Relaxed crystal structures

Ta5Si4 (Pnma), relaxed in r2SCAN:
{"group": "Pnma", "cell": {"a": 6.532, "b": 12.883, "c": 6.644}, "sites": [["Ta", "4c", 0.1668, 0.25, 0.0002], ["Ta", "8d", 0.0102, 0.0868, 0.6716], ["Ta", "8d", 0.162, 0.6237, 0.83], ["Si", "4c", 0.0413, 0.25, 0.3974], ["Si", "4c", 0.3053, 0.25, 0.6497], ["Si", "8d", 0.1748, 0.0387, 0.0345]]}

CoNi5Si3 (Pnma), relaxed in r2SCAN:
{"group": "Pnma", "cell": {"a": 4.924, "b": 11.029, "c": 7.018}, "sites": [["Ni", "4c", 0.0426, 0.25, 0.706], ["Ni", "8d", 0.0444, 0.5812, 0.7076], ["Co", "4c", 0.1675, 0.25, 0.062], ["Ni", "8d", 0.1699, 0.5835, 0.0622], ["Si", "4c", 0.7113, 0.25, 0.117], ["Si", "8d", 0.7107, 0.5853, 0.1101]]}

WMo2Ni3Si3 (Pnma), relaxed in r2SCAN:
{"group": "Pnma", "cell": {"a": 6.017, "b": 10.742, "c": 6.988}, "sites": [["W", "4c", 0.0201, 0.25, 0.668], ["Mo", "8d", 0.0209, 0.5857, 0.6687], ["Ni", "4c", 0.1511, 0.25, 0.0633], ["Ni", "8d", 0.1538, 0.5851, 0.0688], ["Si", "4c", 0.7804, 0.25, 0.1249], ["Si", "8d", 0.7802, 0.5815, 0.1211]]}

VNi5Si3 (Pnma), relaxed in r2SCAN:
{"group": "Pnma", "cell": {"a": 5.715, "b": 10.675, "c": 6.795}, "sites": [["V", "4c", 0.0366, 0.25, 0.6748], ["Ni", "8d", 0.0268, 0.5861, 0.6628], ["Ni", "4c", 0.1561, 0.25, 0.0526], ["Ni", "8d", 0.1424, 0.5851, 0.0566], ["Si", "4c", 0.7679, 0.25, 0.1389], ["Si", "8d", 0.7559, 0.5757, 0.1294]]}

MoTc2Ni3Si3 (Pnma), relaxed in r2SCAN:
{"group": "Pnma", "cell": {"a": 5.761, "b": 11.016, "c": 6.945}, "sites": [["Mo", "4c", 0.0268, 0.25, 0.6771], ["Tc", "8d", 0.0246, 0.5831, 0.6792], ["Ni", "4c", 0.1451, 0.25, 0.0605], ["Ni", "8d", 0.1479, 0.5848, 0.0616], ["Si", "4c", 0.7615, 0.25, 0.128], ["Si", "8d", 0.7609, 0.5806, 0.1186]]}

WNiSi (Pnma), relaxed in r2SCAN:
{"group": "Pnma", "cell": {"a": 6.026, "b": 3.587, "c": 6.958}, "sites": [["W", "4c", 0.0189, 0.25, 0.6668], ["Ni", "4c", 0.1563, 0.25, 0.0696], ["Si", "4c", 0.7844, 0.25, 0.1212]]}

Co2Ni4Si3 (Pnma), relaxed in r2SCAN:
{"group": "Pnma", "cell": {"a": 4.911, "b": 11.116, "c": 7.007}, "sites": [["Ni", "4c", 0.0361, 0.25, 0.7082], ["Co", "8d", 0.0404, 0.5835, 0.7136], ["Ni", "4c", 0.1725, 0.25, 0.059], ["Ni", "8d", 0.1746, 0.5842, 0.0635], ["Si", "4c", 0.709, 0.25, 0.1142], ["Si", "8d", 0.7075, 0.582, 0.1093]]}

Mo2CrNi3Si3 (Pnma), relaxed in r2SCAN:
{"group": "Pnma", "cell": {"a": 5.969, "b": 10.848, "c": 6.946}, "sites": [["Cr", "4c", 0.0201, 0.25, 0.6745], ["Mo", "8d", 0.0252, 0.5858, 0.673], ["Ni", "4c", 0.1488, 0.25, 0.0567], ["Ni", "8d", 0.1485, 0.5851, 0.0668], ["Si", "4c", 0.7723, 0.25, 0.1235], ["Si", "8d", 0.7729, 0.5813, 0.1223]]}

Mo2FeNi3Si3 (Pnma), relaxed in r2SCAN:
{"group": "Pnma", "cell": {"a": 6, "b": 10.639, "c": 6.94}, "sites": [["Fe", "4c", 0.0279, 0.25, 0.6629], ["Mo", "8d", 0.0257, 0.5846, 0.6655], ["Ni", "4c", 0.1483, 0.25, 0.0577], ["Ni", "8d", 0.1461, 0.5835, 0.0639], ["Si", "4c", 0.7745, 0.25, 0.1249], ["Si", "8d", 0.7758, 0.5856, 0.1311]]}

Mo2CoNi3Si3 (Pnma), relaxed in r2SCAN:
{"group": "Pnma", "cell": {"a": 5.907, "b": 10.724, "c": 6.933}, "sites": [["Co", "4c", 0.0287, 0.25, 0.6704], ["Mo", "8d", 0.0271, 0.5842, 0.6708], ["Ni", "4c", 0.1482, 0.25, 0.0549], ["Ni", "8d", 0.1437, 0.583, 0.0623], ["Si", "4c", 0.7667, 0.25, 0.1195], ["Si", "8d", 0.7683, 0.587, 0.1314]]}

Mo2TcNi3Si3 (Pnma), relaxed in r2SCAN:
{"group": "Pnma", "cell": {"a": 5.897, "b": 10.815, "c": 6.999}, "sites": [["Tc", "4c", 0.0221, 0.25, 0.6756], ["Mo", "8d", 0.0245, 0.5844, 0.6733], ["Ni", "4c", 0.1507, 0.25, 0.0626], ["Ni", "8d", 0.1464, 0.5814, 0.0623], ["Si", "4c", 0.7694, 0.25, 0.116], ["Si", "8d", 0.7692, 0.5855, 0.1264]]}

Co2Ni4Si3 (Amm2), relaxed in r2SCAN:
{"group": "Amm2", "cell": {"a": 2.672, "b": 11.155, "c": 6.442}, "sites": [["Ni", "2a", 0, 0, 0.26], ["Co", "4d", 0, 0.1448, 0.8263], ["Ni", "2b", 0.5, 0, 0.5947], ["Ni", "4e", 0.5, 0.3135, 0.6586], ["Si", "2b", 0.5, 0, -0.0299], ["Si", "4d", 0, 0.3332, -0.0287]]}
